Relaxed structures: P41212 Ti5Si4(001) on Fm-3m KBr(100)

1 cell of Ti5Si4(001) on 2 of KBr(100), with [010] along [001]; the film is strained by −2.0% and −2.0% in the plane and +1.1% along its normal. The learned potential PET-MAD placed the film on the substrate, for up to three pairs of terminations. DFT then relaxed up to 6 Å on each side of the interface, with the rest of the substrate held and the rest of the film rigid, and the same atoms of each slab alone.

The interface (12 Br, 12 K, 16 Si and 20 Ti atoms), relaxed in r2SCAN+rVV10:
60
Lattice="4.6282 4.6282 0 -4.6282 4.6282 0 0 0 44.8" pbc="T T F"
K -2.313 2.314 7.28
Br 0 4.626 7.263
K -2.313 6.942 7.28
Br 0 9.254 7.263
Br 2.309 2.313 10.544
K -4.617 4.636 10.534
K 0.012 4.636 10.534
Br 2.309 6.941 10.544
Br 0 0 13.814
K -2.314 2.314 13.814
K 2.314 2.314 13.814
Br 0 4.628 13.814
K 0 0 17.087
Br -2.314 2.314 17.087
Br 2.314 2.314 17.087
K 0 4.628 17.087
K -2.323 6.897 20.247
K -2.349 2.391 20.419
Br 0.041 4.625 20.359
Br 4.542 4.653 20.414
Br -2.265 6.671 23.389
K 0.231 4.586 23.642
Br -2.403 2.558 23.75
K 4.337 4.684 23.8
Ti -2.313 6.216 25.968
Si 0.295 2.952 26.541
Ti -2.349 3.156 26.484
Si -0.322 7.618 26.81
Ti -0.08 5.245 27.389
Ti -0.07 0.675 27.508
Si 2.243 5.829 28.103
Si -2.356 4.972 28.203
Ti 2.261 3.034 28.475
Ti -0.769 3.039 28.972
Ti 0.864 7.685 29.407
Si 0.837 4.892 29.752
Si 0.857 1.182 29.905
Ti -1.431 5.381 30.548
Ti 3.163 5.414 30.472
Si -1.05 7.7 31.111
Si -1.935 3.064 31.269
Ti 0.828 3.067 31.65
Ti 0.825 6.081 32.05
Ti -3.803 4.495 32.447
Si 2.7 4.49 32.813
Si -1.059 4.48 32.984
Ti -1.425 6.797 33.535
Ti -1.451 2.132 33.581
Si 0.857 1.74 34.203
Si 0.842 7.298 34.324
Ti 0.887 4.503 34.657
Ti 3.868 4.506 35.106
Ti -2.364 4.509 35.62
Si 2.293 2.572 35.884
Si 2.284 6.428 35.946
Ti -0.031 2.15 36.621
Ti -0.054 6.857 36.685
Si -0.264 4.495 37.189
Ti 2.274 4.483 37.468
Si -4.412 4.516 37.564

The strained slab of P41212 Ti5Si4(001) alone (16 Si and 20 Ti atoms), relaxed in r2SCAN+rVV10:
36
Lattice="4.6282 4.6282 0 -4.6282 4.6282 0 0 0 25.6" pbc="T T F"
Ti -2.358 6.159 7.008
Si 0.236 2.975 7.444
Ti -2.39 3.144 7.624
Si -0.353 7.635 7.731
Ti -0.089 5.262 8.37
Ti -0.082 0.692 8.475
Si 2.236 5.784 9.133
Si -2.364 4.997 9.235
Ti 2.235 3.034 9.433
Ti -0.789 3.038 9.963
Ti 0.856 7.687 10.408
Si 0.813 4.885 10.758
Si 0.832 1.188 10.907
Ti 3.143 5.413 11.49
Ti -1.452 5.387 11.564
Si -1.06 7.703 12.119
Si -1.948 3.065 12.273
Ti 0.812 3.068 12.657
Ti 0.808 6.082 13.057
Ti -3.819 4.495 13.454
Si 2.683 4.491 13.82
Si -1.075 4.481 13.991
Ti -1.442 6.798 14.542
Ti -1.468 2.132 14.588
Si 0.84 1.74 15.21
Si 0.825 7.298 15.331
Ti 0.87 4.503 15.664
Ti 3.851 4.506 16.114
Ti -2.381 4.51 16.627
Si 2.276 2.573 16.891
Si 2.267 6.429 16.953
Ti -0.048 2.15 17.628
Ti -0.071 6.857 17.692
Si -0.281 4.496 18.196
Ti 2.257 4.484 18.475
Si -4.429 4.516 18.571

The interface (12 Br, 12 K, 16 Si and 20 Ti atoms), relaxed in r2SCAN+rVV10:
60
Lattice="4.6282 4.6282 0 -4.6282 4.6282 0 0 0 44.8" pbc="T T F"
K -2.313 2.314 7.022
Br 0 4.626 7.005
K -2.313 6.942 7.022
Br 0 9.254 7.005
Br 2.309 2.313 10.287
K -4.617 4.636 10.276
K 0.012 4.636 10.276
Br 2.309 6.941 10.287
Br 0 0 13.557
K -2.314 2.314 13.557
K 2.314 2.314 13.557
Br 0 4.628 13.557
K 0 0 16.829
Br -2.314 2.314 16.829
Br 2.314 2.314 16.829
K 0 4.628 16.829
K -2.284 2.328 20.039
Br -4.59 4.648 20.122
Br 0.023 4.65 20.113
K -2.284 6.971 20.113
Br -2.252 2.328 23.152
K -4.538 4.693 23.45
K 0.044 4.679 23.422
Br 2.387 2.428 23.58
Ti -2.203 6.931 26.231
Si -2.228 4.333 26.253
Si 2.417 4.872 26.622
Ti -4.484 4.663 27.222
Ti 0.04 4.707 27.163
Si 0.51 2.357 27.861
Si -0.325 6.978 27.949
Ti -2.247 2.343 28.224
Ti -2.236 5.379 28.737
Ti 2.396 3.715 29.2
Si -0.391 3.766 29.503
Si 0.53 8.377 29.634
Ti 0.131 1.433 30.24
Ti 0.093 6.036 30.294
Si 2.413 5.658 30.859
Si -2.224 6.531 31.035
Ti -2.222 3.768 31.388
Ti 0.791 3.777 31.809
Ti -0.798 8.404 32.202
Si -0.799 1.903 32.582
Si -0.812 5.659 32.741
Ti 1.504 6.027 33.278
Ti -3.156 6.061 33.353
Si -3.54 3.748 33.936
Si 2.003 3.765 34.085
Ti -0.775 3.737 34.443
Ti 3.854 5.352 34.883
Ti -0.766 6.972 35.356
Si 1.915 6.935 35.605
Si 1.107 2.33 35.716
Ti -3.076 4.644 36.367
Ti 1.608 4.66 36.449
Si -0.741 4.941 37.059
Ti -0.875 2.343 37.237
Si 3.915 4.326 37.369
Ti 0.748 6.926 37.829

The strained slab of P41212 Ti5Si4(001) alone (16 Si and 20 Ti atoms), relaxed in r2SCAN+rVV10:
36
Lattice="4.6282 4.6282 0 -4.6282 4.6282 0 0 0 25.6" pbc="T T F"
Si -2.204 4.404 6.94
Ti -2.174 6.98 7.091
Si 2.442 4.895 7.36
Ti -4.456 4.67 7.924
Ti 0.065 4.713 7.863
Si 0.501 2.365 8.617
Si -0.269 6.985 8.708
Ti -2.221 2.393 8.915
Ti -2.213 5.408 9.459
Ti 2.422 3.724 9.938
Si -0.37 3.796 10.238
Si 0.558 8.405 10.37
Ti 0.153 1.458 10.988
Ti 0.121 6.061 11.046
Si 2.438 5.675 11.597
Si -2.199 6.546 11.773
Ti -2.196 3.791 12.125
Ti 0.814 3.797 12.548
Ti -0.774 8.424 12.942
Si -0.775 1.923 13.321
Si -0.789 5.68 13.48
Ti 1.527 6.047 14.017
Ti -3.132 6.081 14.092
Si -3.517 3.769 14.676
Si 2.026 3.786 14.824
Ti -0.752 3.757 15.183
Ti 3.877 5.372 15.623
Ti -0.743 6.993 16.096
Si 1.939 6.955 16.345
Si 1.13 2.351 16.456
Ti -3.053 4.665 17.107
Ti 1.631 4.68 17.189
Si -0.718 4.961 17.798
Ti -0.852 2.364 17.977
Si 3.938 4.346 18.108
Ti 0.771 6.946 18.569

The interface (12 Br, 12 K, 16 Si and 20 Ti atoms), relaxed in r2SCAN+rVV10:
60
Lattice="4.6282 4.6282 0 -4.6282 4.6282 0 0 0 44.8" pbc="T T F"
Br 0 4.626 7.145
Br 0 9.254 7.145
K -2.313 2.314 7.162
K -2.313 6.942 7.162
Br 2.309 2.313 10.426
K -4.617 4.636 10.415
K 0.012 4.636 10.415
Br 2.309 6.941 10.426
Br 0 0 13.696
K -2.314 2.314 13.696
K 2.314 2.314 13.696
Br 0 4.628 13.696
K 0 0 16.969
Br -2.314 2.314 16.969
Br 2.314 2.314 16.969
K 0 4.628 16.969
Br 0.05 0.061 20.093
K 2.347 2.409 20.271
K 2.267 6.89 20.308
Br -0.083 4.609 20.412
K -4.305 4.754 23.174
Br 2.634 2.736 23.59
Br 2.202 6.812 23.768
K -0.142 4.559 23.924
Si 0.497 1.31 25.936
Ti 2.501 3.005 26.444
Ti 2.559 6.08 26.406
Si 0.63 4.57 27.195
Ti -2.268 4.695 27.303
Si 4.325 4.516 27.559
Ti 0.115 6.82 28.097
Ti 0.137 2.307 28.216
Si -2.188 2.659 28.756
Si -2.158 6.566 28.895
Ti 2.448 4.605 29.294
Ti -0.589 4.592 29.636
Ti -3.583 4.606 30.064
Si 1.017 6.443 30.457
Si 1.039 2.736 30.616
Ti -1.279 2.337 31.173
Ti -1.249 6.939 31.238
Si 3.772 4.623 31.815
Si -1.755 4.616 31.97
Ti 1.024 4.625 32.345
Ti 1.022 7.646 32.736
Ti 1.017 1.418 33.143
Si 2.909 6.053 33.506
Si -0.883 6.046 33.655
Ti -1.266 3.689 34.307
Ti 3.391 3.738 34.252
Si 1.052 3.296 34.922
Si -3.586 4.216 35.042
Ti 1.062 6.058 35.27
Ti -0.527 1.44 35.834
Ti -2.113 6.082 36.134
Si -2.224 3.207 36.733
Si 2.42 4.259 36.656
Ti 0.098 3.686 37.289
Ti 0.08 8.457 37.355
Si -0.015 6.07 37.67

The strained slab of P41212 Ti5Si4(001) alone (16 Si and 20 Ti atoms), relaxed in r2SCAN+rVV10:
36
Lattice="4.6282 4.6282 0 -4.6282 4.6282 0 0 0 25.6" pbc="T T F"
Si 0.423 1.321 6.861
Ti 2.446 2.991 7.624
Ti 2.541 6.05 7.585
Si 0.571 4.571 8.255
Ti -2.276 4.707 8.341
Si 4.349 4.515 8.588
Ti 0.106 6.824 9.192
Ti 0.126 2.291 9.27
Si -2.194 2.683 9.85
Si -2.171 6.547 9.98
Ti 2.452 4.605 10.345
Ti -0.6 4.591 10.716
Ti -3.601 4.602 11.144
Si 1.01 6.438 11.538
Si 1.024 2.735 11.686
Ti -1.29 2.334 12.255
Ti -1.262 6.935 12.316
Si 3.757 4.619 12.894
Si -1.77 4.611 13.049
Ti 1.009 4.62 13.424
Ti 1.007 7.641 13.814
Ti 1.002 1.414 14.222
Si 2.894 6.049 14.584
Si -0.898 6.042 14.734
Ti 3.376 3.734 15.331
Ti -1.281 3.684 15.386
Si 1.038 3.292 16.001
Si -3.6 4.212 16.121
Ti 1.047 6.053 16.349
Ti -0.541 1.436 16.913
Ti -2.128 6.078 17.213
Si 2.405 4.254 17.735
Si -2.239 3.202 17.812
Ti 0.083 3.681 18.368
Ti 0.066 8.453 18.434
Si -0.029 6.065 18.749
